Relaxed crystal structures

In8Bi7Sb (F-43m), relaxed in r2SCAN+rVV10:
{"group": "F-43m", "cell": {"a": 13.38}, "sites": [["In", "16e", 0.1232, 0.1232, 0.1232], ["In", "16e", 0.6251, 0.6251, 0.6251], ["Sb", "4a", 0, 0, 0], ["Bi", "4b", 0.5, 0.5, 0.5], ["Bi", "24g", 0.4996, 0.25, 0.25]]}

Ga8Bi7Sb (F-43m), relaxed in r2SCAN+rVV10:
{"group": "F-43m", "cell": {"a": 12.581}, "sites": [["Ga", "16e", 0.123, 0.123, 0.123], ["Ga", "16e", 0.6251, 0.6251, 0.6251], ["Sb", "4a", 0, 0, 0], ["Bi", "4b", 0.5, 0.5, 0.5], ["Bi", "24g", 0.4998, 0.25, 0.25]]}
